Relaxed structures from a DFT study of GaMe3 adsorbed on bare Ti(0001)

They can include metastable forms and reference structures, such as a clean host or a free molecule. Learned potentials proposed many of the starting structures, and made any amorphous part.

A slab (C3GaH9Ti64, net moment 3.6 μB), relaxed in r2SCAN+rVV10 with the first 32 atoms held:
77
Lattice="11.7103 0 0 -5.8552 10.1414 0 0 0 28" pbc="T T F"
Ti 0 1.69 5
Ti 2.928 1.69 5
Ti 5.855 1.69 5
Ti 8.783 1.69 5
Ti -1.464 4.226 5
Ti 1.464 4.226 5
Ti 4.391 4.226 5
Ti 7.319 4.226 5
Ti -2.928 6.761 5
Ti 0 6.761 5
Ti 2.928 6.761 5
Ti 5.855 6.761 5
Ti -4.391 9.296 5
Ti -1.464 9.296 5
Ti 1.464 9.296 5
Ti 4.391 9.296 5
Ti 1.464 0.845 7.313
Ti 4.391 0.845 7.313
Ti 7.319 0.845 7.313
Ti 10.246 0.845 7.313
Ti 0 3.381 7.313
Ti 2.928 3.381 7.313
Ti 5.855 3.381 7.313
Ti 8.783 3.381 7.313
Ti -1.464 5.916 7.313
Ti 1.464 5.916 7.313
Ti 4.391 5.916 7.313
Ti 7.319 5.916 7.313
Ti -2.928 8.451 7.313
Ti 0 8.451 7.313
Ti 2.928 8.451 7.313
Ti 5.855 8.451 7.313
Ti 8.765 1.645 9.705
Ti 2.982 1.671 9.74
Ti 1.447 4.131 9.739
Ti 7.27 4.227 9.713
Ti -0.087 6.803 9.733
Ti 2.966 6.781 9.712
Ti -4.425 9.29 9.745
Ti -1.429 9.338 9.745
Ti 5.857 1.694 9.778
Ti -0.047 1.79 9.8
Ti -1.34 4.282 9.811
Ti 4.362 4.253 9.768
Ti -2.877 6.656 9.785
Ti 5.875 6.793 9.793
Ti 1.471 9.252 9.77
Ti 4.421 9.317 9.789
Ti 8.817 3.384 11.806
Ti 1.45 5.9 11.813
Ti 7.323 0.818 11.949
Ti 1.466 0.882 11.886
Ti 10.222 0.902 11.941
Ti 2.893 3.356 11.937
Ti 7.326 5.878 11.938
Ti -2.917 8.437 11.858
Ti 4.404 0.84 11.997
Ti 5.834 3.384 11.956
Ti 4.375 5.921 11.961
Ti -0.001 8.399 11.969
Ti 2.945 8.427 11.959
Ti 5.861 8.471 12.012
Ti -1.401 5.912 12.257
Ti 0.046 3.443 12.445
H -2.506 6.536 13.914
H 0.859 2.676 14.227
H -0.951 2.854 14.198
Ga 0.273 5.522 14.258
C 0.006 3.343 14.539
C -1.731 6.098 14.608
H -2.252 5.294 15.133
H -1.547 6.913 15.313
H -0.01 3.334 15.626
H 2.303 5.606 15.821
C 1.308 6.052 15.848
H 1.42 7.137 15.875
H 0.805 5.732 16.763

A slab (C3GaH9Ti64, net moment 4.5 μB), relaxed in r2SCAN+rVV10 with the first 32 atoms held:
77
Lattice="11.7103 0 0 -5.8552 10.1414 0 0 0 28" pbc="T T F"
Ti 0 1.69 5
Ti 2.928 1.69 5
Ti 5.855 1.69 5
Ti 8.783 1.69 5
Ti -1.464 4.226 5
Ti 1.464 4.226 5
Ti 4.391 4.226 5
Ti 7.319 4.226 5
Ti -2.928 6.761 5
Ti 0 6.761 5
Ti 2.928 6.761 5
Ti 5.855 6.761 5
Ti -4.391 9.296 5
Ti -1.464 9.296 5
Ti 1.464 9.296 5
Ti 4.391 9.296 5
Ti 1.464 0.845 7.313
Ti 4.391 0.845 7.313
Ti 7.319 0.845 7.313
Ti 10.246 0.845 7.313
Ti 0 3.381 7.313
Ti 2.928 3.381 7.313
Ti 5.855 3.381 7.313
Ti 8.783 3.381 7.313
Ti -1.464 5.916 7.313
Ti 1.464 5.916 7.313
Ti 4.391 5.916 7.313
Ti 7.319 5.916 7.313
Ti -2.928 8.451 7.313
Ti 0 8.451 7.313
Ti 2.928 8.451 7.313
Ti 5.855 8.451 7.313
Ti 5.83 1.671 9.734
Ti 8.809 1.73 9.717
Ti 1.456 4.151 9.69
Ti 7.37 4.216 9.717
Ti 5.845 6.674 9.746
Ti -0.068 6.781 9.691
Ti 4.311 9.326 9.748
Ti 0.004 1.656 9.765
Ti 2.979 1.723 9.799
Ti -1.443 4.239 9.772
Ti 4.319 4.339 9.787
Ti -2.945 6.781 9.767
Ti 3.05 6.826 9.794
Ti 1.527 9.171 9.783
Ti -4.357 9.312 9.759
Ti -1.416 9.325 9.799
Ti 7.345 0.81 11.846
Ti 5.842 3.415 11.848
Ti 1.478 5.925 11.774
Ti 5.81 8.422 11.843
Ti 10.212 0.844 11.926
Ti 7.305 5.881 11.918
Ti 1.477 0.864 11.963
Ti 4.403 0.856 12.013
Ti 0.009 3.374 11.953
Ti 8.79 3.378 11.969
Ti 2.903 3.47 11.977
Ti -1.462 5.923 11.96
Ti 0.059 8.386 11.971
Ti -2.906 8.453 11.968
Ti 4.361 5.943 12.425
Ti 2.934 8.407 12.425
H 4.739 4.786 14.179
H 5.359 6.49 14.222
H 3.912 8.995 14.219
H 2.126 9.312 14.184
Ga 2.45 6.48 14.258
C 4.509 5.826 14.542
C 2.913 8.592 14.542
H 4.544 5.783 15.629
H 2.899 8.64 15.628
H 1.338 4.837 15.872
C 1.47 5.919 15.87
H 0.482 6.381 15.887
H 2.005 6.207 16.779

A slab (C3GaH9Ti64, net moment 3.1 μB), relaxed in r2SCAN+rVV10 with the first 32 atoms held:
77
Lattice="11.7103 0 0 -5.8552 10.1414 0 0 0 28" pbc="T T F"
Ti 0 1.69 5
Ti 2.928 1.69 5
Ti 5.855 1.69 5
Ti 8.783 1.69 5
Ti -1.464 4.226 5
Ti 1.464 4.226 5
Ti 4.391 4.226 5
Ti 7.319 4.226 5
Ti -2.928 6.761 5
Ti 0 6.761 5
Ti 2.928 6.761 5
Ti 5.855 6.761 5
Ti -4.391 9.296 5
Ti -1.464 9.296 5
Ti 1.464 9.296 5
Ti 4.391 9.296 5
Ti 1.464 0.845 7.313
Ti 4.391 0.845 7.313
Ti 7.319 0.845 7.313
Ti 10.246 0.845 7.313
Ti 0 3.381 7.313
Ti 2.928 3.381 7.313
Ti 5.855 3.381 7.313
Ti 8.783 3.381 7.313
Ti -1.464 5.916 7.313
Ti 1.464 5.916 7.313
Ti 4.391 5.916 7.313
Ti 7.319 5.916 7.313
Ti -2.928 8.451 7.313
Ti 0 8.451 7.313
Ti 2.928 8.451 7.313
Ti 5.855 8.451 7.313
Ti -0.037 1.725 9.718
Ti 2.97 1.726 9.689
Ti 0.035 6.729 9.724
Ti 2.906 6.725 9.727
Ti 1.459 9.33 9.742
Ti 5.869 1.643 9.779
Ti 8.792 1.647 9.812
Ti -1.482 4.242 9.772
Ti 1.469 4.211 9.772
Ti 4.427 4.216 9.763
Ti 7.332 4.192 9.758
Ti -2.874 6.822 9.757
Ti 5.787 6.801 9.751
Ti -4.384 9.177 9.774
Ti -1.58 9.294 9.779
Ti 4.503 9.307 9.781
Ti 1.492 0.816 11.809
Ti 7.319 5.953 11.849
Ti 4.341 0.843 11.939
Ti 4.365 5.906 11.928
Ti -1.444 5.962 11.932
Ti -0.041 8.447 11.869
Ti 2.955 8.452 11.857
Ti 7.319 0.837 12.015
Ti 10.322 0.822 12.011
Ti 0.003 3.38 11.961
Ti 2.936 3.371 11.952
Ti 5.864 3.357 11.964
Ti 8.806 3.374 11.98
Ti 1.462 5.912 11.974
Ti 5.893 8.438 12.205
Ti -2.967 8.509 12.448
H 4.916 7.675 13.932
H -2.936 7.388 14.225
H -1.925 8.905 14.229
Ga -4.728 9.719 14.247
C -2.92 8.471 14.538
C 5.565 8.246 14.648
H 6.051 7.475 15.251
H 4.845 8.782 15.272
H -2.936 8.482 15.625
H 2.053 1.477 15.708
C 1.197 0.806 15.788
H 0.291 1.412 15.825
H 1.278 0.245 16.722

A slab (C3GaH9Ti64, net moment 5.8 μB), relaxed in r2SCAN+rVV10 with the first 32 atoms held:
77
Lattice="11.7103 0 0 -5.8552 10.1414 0 0 0 28" pbc="T T F"
Ti 0 1.69 5
Ti 2.928 1.69 5
Ti 5.855 1.69 5
Ti 8.783 1.69 5
Ti -1.464 4.226 5
Ti 1.464 4.226 5
Ti 4.391 4.226 5
Ti 7.319 4.226 5
Ti -2.928 6.761 5
Ti 0 6.761 5
Ti 2.928 6.761 5
Ti 5.855 6.761 5
Ti -4.391 9.296 5
Ti -1.464 9.296 5
Ti 1.464 9.296 5
Ti 4.391 9.296 5
Ti 1.464 0.845 7.313
Ti 4.391 0.845 7.313
Ti 7.319 0.845 7.313
Ti 10.246 0.845 7.313
Ti 0 3.381 7.313
Ti 2.928 3.381 7.313
Ti 5.855 3.381 7.313
Ti 8.783 3.381 7.313
Ti -1.464 5.916 7.313
Ti 1.464 5.916 7.313
Ti 4.391 5.916 7.313
Ti 7.319 5.916 7.313
Ti -2.928 8.451 7.313
Ti 0 8.451 7.313
Ti 2.928 8.451 7.313
Ti 5.855 8.451 7.313
Ti -0.007 1.677 9.746
Ti 2.943 1.689 9.742
Ti 7.322 4.108 9.679
Ti 1.461 4.208 9.696
Ti 2.908 6.747 9.72
Ti -2.825 6.832 9.659
Ti -0.031 6.754 9.728
Ti 5.823 1.732 9.822
Ti 8.846 1.692 9.765
Ti -1.527 4.291 9.772
Ti 4.443 4.317 9.812
Ti 5.757 6.832 9.752
Ti -4.426 9.231 9.79
Ti 1.498 9.269 9.795
Ti -1.487 9.368 9.784
Ti 4.399 9.301 9.863
Ti 7.402 5.903 11.656
Ti 1.478 0.849 11.941
Ti 7.355 0.848 11.938
Ti -0.035 3.409 11.878
Ti 2.935 3.394 11.912
Ti 1.406 5.893 11.863
Ti -0.046 8.446 11.932
Ti 4.38 0.883 12.01
Ti 10.299 0.866 12.029
Ti 8.757 3.379 11.981
Ti 5.869 3.534 12.05
Ti -1.499 5.928 12.001
Ti -2.954 8.4 11.985
Ti 4.357 6.024 12.135
Ti 2.953 8.352 12.103
Ti 5.901 8.466 12.171
H 2.649 6.648 12.962
C 0.116 0.279 13.707
C 4.638 7.566 13.676
Ga 6.673 6.551 13.998
H 0.941 0.899 14.112
H 10.924 0.709 14.189
H 4.284 6.652 14.205
H 6.118 9.455 14.223
H 4.394 8.351 14.401
C 6.803 6.397 15.956
H 7.718 5.87 16.23
H 5.95 5.843 16.351
H 6.819 7.388 16.416

A slab (C3GaH9Ti64, net moment 10.2 μB), relaxed in rev-vdW-DF2 with the first 32 atoms held:
77
Lattice="11.6682 0 0 -5.8341 10.1049 0 0 0 27.8992" pbc="T T F"
Ti 0 1.684 4.982
Ti 2.917 1.684 4.982
Ti 5.834 1.684 4.982
Ti 8.751 1.684 4.982
Ti -1.459 4.211 4.982
Ti 1.459 4.211 4.982
Ti 4.375 4.211 4.982
Ti 7.293 4.211 4.982
Ti -2.917 6.737 4.982
Ti 0 6.737 4.982
Ti 2.917 6.737 4.982
Ti 5.834 6.737 4.982
Ti -4.375 9.262 4.982
Ti -1.459 9.262 4.982
Ti 1.459 9.262 4.982
Ti 4.375 9.262 4.982
Ti 1.459 0.842 7.287
Ti 4.375 0.842 7.287
Ti 7.293 0.842 7.287
Ti 10.209 0.842 7.287
Ti 0 3.369 7.287
Ti 2.918 3.369 7.287
Ti 5.834 3.369 7.287
Ti 8.751 3.369 7.287
Ti -1.459 5.895 7.287
Ti 1.459 5.895 7.287
Ti 4.375 5.895 7.287
Ti 7.293 5.895 7.287
Ti -2.917 8.421 7.287
Ti 0 8.421 7.287
Ti 2.918 8.421 7.287
Ti 5.834 8.421 7.287
Ti 8.723 1.631 9.634
Ti 2.977 1.679 9.648
Ti 1.438 4.088 9.648
Ti 7.229 4.227 9.633
Ti -0.118 6.807 9.636
Ti 2.989 6.793 9.634
Ti -4.435 9.235 9.643
Ti 5.81 1.697 9.698
Ti -0.093 1.793 9.747
Ti -1.331 4.288 9.726
Ti 4.306 4.273 9.689
Ti -2.903 6.622 9.718
Ti 5.841 6.759 9.67
Ti 1.45 9.205 9.694
Ti -1.424 9.325 9.659
Ti 4.406 9.306 9.668
Ti 1.468 0.862 11.736
Ti 8.8 3.387 11.689
Ti 1.421 5.864 11.651
Ti -2.899 8.431 11.733
Ti 7.278 0.837 11.827
Ti 10.163 0.88 11.848
Ti 2.858 3.329 11.828
Ti 5.814 3.377 11.83
Ti 7.26 5.85 11.828
Ti 4.372 0.826 11.895
Ti 4.388 5.913 11.874
Ti -0.024 8.362 11.863
Ti 2.953 8.438 11.852
Ti 5.816 8.416 11.855
Ti -1.41 5.922 12.21
Ti 0.071 3.451 12.389
H -2.563 6.519 13.815
H 0.882 2.664 14.154
H -0.94 2.908 14.16
Ga 0.368 5.584 14.159
C 0.049 3.366 14.477
C -1.722 6.138 14.485
H -2.168 5.307 15.055
H -1.55 6.981 15.17
H 0.06 3.385 15.572
C 1.265 6.126 15.842
H 2.269 5.684 15.89
H 1.362 7.219 15.872
H 0.685 5.795 16.716

A slab (C3GaH9Ti64, net moment 3.2 μB), relaxed in vdW-DF2 with the first 32 atoms held:
77
Lattice="11.8977 0 0 -5.9488 10.3037 0 0 0 28.448" pbc="T T F"
Ti 0 1.717 5.08
Ti 2.975 1.717 5.08
Ti 5.949 1.717 5.08
Ti 8.924 1.717 5.08
Ti -1.487 4.294 5.08
Ti 1.487 4.294 5.08
Ti 4.461 4.294 5.08
Ti 7.436 4.294 5.08
Ti -2.975 6.869 5.08
Ti 0 6.869 5.08
Ti 2.975 6.869 5.08
Ti 5.949 6.869 5.08
Ti -4.461 9.445 5.08
Ti -1.487 9.445 5.08
Ti 1.487 9.445 5.08
Ti 4.461 9.445 5.08
Ti 1.487 0.859 7.43
Ti 4.461 0.859 7.43
Ti 7.436 0.859 7.43
Ti 10.41 0.859 7.43
Ti 0 3.435 7.43
Ti 2.975 3.435 7.43
Ti 5.949 3.435 7.43
Ti 8.924 3.435 7.43
Ti -1.487 6.011 7.43
Ti 1.487 6.011 7.43
Ti 4.461 6.011 7.43
Ti 7.436 6.011 7.43
Ti -2.975 8.586 7.43
Ti 0 8.586 7.43
Ti 2.975 8.586 7.43
Ti 5.949 8.586 7.43
Ti 3.031 1.709 9.831
Ti 8.901 1.675 9.822
Ti 1.476 4.178 9.84
Ti 7.383 4.304 9.819
Ti -0.105 6.933 9.831
Ti 3.03 6.914 9.829
Ti -4.525 9.419 9.833
Ti -1.458 9.504 9.836
Ti 4.487 9.47 9.848
Ti 5.929 1.726 9.887
Ti -0.079 1.823 9.94
Ti 4.411 4.344 9.876
Ti -1.352 4.373 9.941
Ti -2.943 6.758 9.923
Ti 5.958 6.895 9.854
Ti 1.488 9.402 9.884
Ti 8.968 3.453 11.933
Ti 1.432 5.964 11.914
Ti 1.51 0.875 11.973
Ti 7.401 5.961 12.048
Ti -2.957 8.609 11.966
Ti 4.459 0.843 12.116
Ti 7.432 0.863 12.064
Ti 10.361 0.875 12.057
Ti 2.925 3.39 12.051
Ti 5.946 3.443 12.067
Ti 4.478 6.028 12.092
Ti -0.037 8.54 12.073
Ti 3.011 8.599 12.082
Ti 5.928 8.58 12.086
Ti -1.429 6.047 12.497
Ti 0.093 3.513 12.669
H -2.635 6.49 14.219
Ga 0.412 5.706 14.472
H 0.856 2.636 14.601
H -0.932 2.894 14.603
C 0.048 3.365 14.834
C -1.746 6.246 14.853
H -2.073 5.427 15.499
H -1.585 7.137 15.463
H 0.079 3.541 15.906
C 1.296 6.218 16.217
H 2.296 5.784 16.267
H 1.381 7.304 16.27
H 0.708 5.864 17.066

A slab (C3GaH9Ti64, net moment 9.6 μB), relaxed in rev-vdW-DF2 with the first 32 atoms held:
77
Lattice="11.6682 0 0 -5.8341 10.1049 0 0 0 27.8992" pbc="T T F"
Ti 0 1.684 4.982
Ti 2.917 1.684 4.982
Ti 5.834 1.684 4.982
Ti 8.751 1.684 4.982
Ti -1.459 4.211 4.982
Ti 1.459 4.211 4.982
Ti 4.375 4.211 4.982
Ti 7.293 4.211 4.982
Ti -2.917 6.737 4.982
Ti 0 6.737 4.982
Ti 2.917 6.737 4.982
Ti 5.834 6.737 4.982
Ti -4.375 9.262 4.982
Ti -1.459 9.262 4.982
Ti 1.459 9.262 4.982
Ti 4.375 9.262 4.982
Ti 1.459 0.842 7.287
Ti 4.375 0.842 7.287
Ti 7.293 0.842 7.287
Ti 10.209 0.842 7.287
Ti 0 3.369 7.287
Ti 2.918 3.369 7.287
Ti 5.834 3.369 7.287
Ti 8.751 3.369 7.287
Ti -1.459 5.895 7.287
Ti 1.459 5.895 7.287
Ti 4.375 5.895 7.287
Ti 7.293 5.895 7.287
Ti -2.917 8.421 7.287
Ti 0 8.421 7.287
Ti 2.918 8.421 7.287
Ti 5.834 8.421 7.287
Ti 2.957 1.708 9.607
Ti 7.288 4.072 9.575
Ti 1.454 4.166 9.636
Ti -0.039 6.705 9.635
Ti -2.776 6.825 9.576
Ti -0.045 1.666 9.68
Ti 8.788 1.679 9.651
Ti 5.756 1.758 9.727
Ti -1.535 4.278 9.717
Ti 4.45 4.341 9.742
Ti 2.866 6.704 9.662
Ti 5.684 6.837 9.682
Ti -4.415 9.155 9.72
Ti 1.456 9.267 9.716
Ti -1.52 9.388 9.671
Ti 4.399 9.273 9.758
Ti 7.37 5.894 11.515
Ti 1.529 0.876 11.772
Ti 7.289 0.887 11.82
Ti -0.035 3.387 11.8
Ti 2.95 3.36 11.783
Ti 1.38 5.853 11.77
Ti -0.089 8.379 11.78
Ti 4.361 0.872 11.888
Ti 10.184 0.854 11.901
Ti 8.704 3.346 11.874
Ti 5.886 3.553 11.944
Ti -2.903 8.345 11.891
Ti -1.485 5.897 11.951
Ti 2.917 8.352 11.953
Ti 4.329 6.032 12.095
Ti 5.884 8.451 12.118
H 2.58 6.693 12.874
C 0.126 0.358 13.512
C 4.604 7.552 13.57
H 0.963 1.017 13.868
Ga 6.809 6.387 13.903
H 10.895 0.844 13.98
H 4.243 6.655 14.138
H 6.114 9.534 14.113
H 4.469 8.366 14.301
C 6.806 6.311 15.888
H 7.672 5.729 16.231
H 5.888 5.828 16.251
H 6.868 7.325 16.31

A slab (C3GaH9Ti64, net moment 3 μB), relaxed in vdW-DF2 with the first 32 atoms held:
77
Lattice="11.8977 0 0 -5.9488 10.3037 0 0 0 28.448" pbc="T T F"
Ti 0 1.717 5.08
Ti 2.975 1.717 5.08
Ti 5.949 1.717 5.08
Ti 8.924 1.717 5.08
Ti -1.487 4.294 5.08
Ti 1.487 4.294 5.08
Ti 4.461 4.294 5.08
Ti 7.436 4.294 5.08
Ti -2.975 6.869 5.08
Ti 0 6.869 5.08
Ti 2.975 6.869 5.08
Ti 5.949 6.869 5.08
Ti -4.461 9.445 5.08
Ti -1.487 9.445 5.08
Ti 1.487 9.445 5.08
Ti 4.461 9.445 5.08
Ti 1.487 0.859 7.43
Ti 4.461 0.859 7.43
Ti 7.436 0.859 7.43
Ti 10.41 0.859 7.43
Ti 0 3.435 7.43
Ti 2.975 3.435 7.43
Ti 5.949 3.435 7.43
Ti 8.924 3.435 7.43
Ti -1.487 6.011 7.43
Ti 1.487 6.011 7.43
Ti 4.461 6.011 7.43
Ti 7.436 6.011 7.43
Ti -2.975 8.586 7.43
Ti 0 8.586 7.43
Ti 2.975 8.586 7.43
Ti 5.949 8.586 7.43
Ti 2.947 1.633 9.837
Ti 8.928 1.744 9.838
Ti -1.536 4.266 9.845
Ti 4.529 4.316 9.847
Ti -2.96 6.868 9.763
Ti -1.451 9.456 9.829
Ti 0.035 1.73 9.895
Ti 5.887 1.735 9.874
Ti 7.437 4.25 9.871
Ti 1.444 4.351 9.851
Ti 2.976 6.834 9.908
Ti 0.038 6.911 9.874
Ti 5.936 6.942 9.866
Ti 4.467 9.416 9.933
Ti -4.546 9.454 9.876
Ti 1.482 9.452 9.877
Ti 7.465 0.888 12.038
Ti 2.986 3.408 11.962
Ti -1.492 6.006 12.011
Ti 7.471 6.021 12.007
Ti -2.972 8.563 11.99
Ti 4.427 0.845 12.086
Ti 1.501 0.853 12.138
Ti 10.389 0.871 12.093
Ti 5.957 3.428 12.111
Ti 8.933 3.412 12.129
Ti 0.007 3.497 12.062
Ti 4.527 5.998 12.147
Ti -0.019 8.586 12.121
Ti 1.49 6.015 12.157
Ti 2.915 8.532 12.186
Ti 5.958 8.574 12.272
H 1.377 7.741 13.191
C 4.239 7.495 13.579
C 0.002 0.149 13.882
H 4.479 6.621 14.219
Ga -2.963 6.892 14.181
H 10.998 0.627 14.311
H 0.838 0.726 14.322
H 3.892 8.267 14.288
H 6.004 9.476 14.396
C -2.988 6.93 16.21
H -2.149 6.348 16.596
H 7.975 6.501 16.573
H -2.902 7.961 16.558
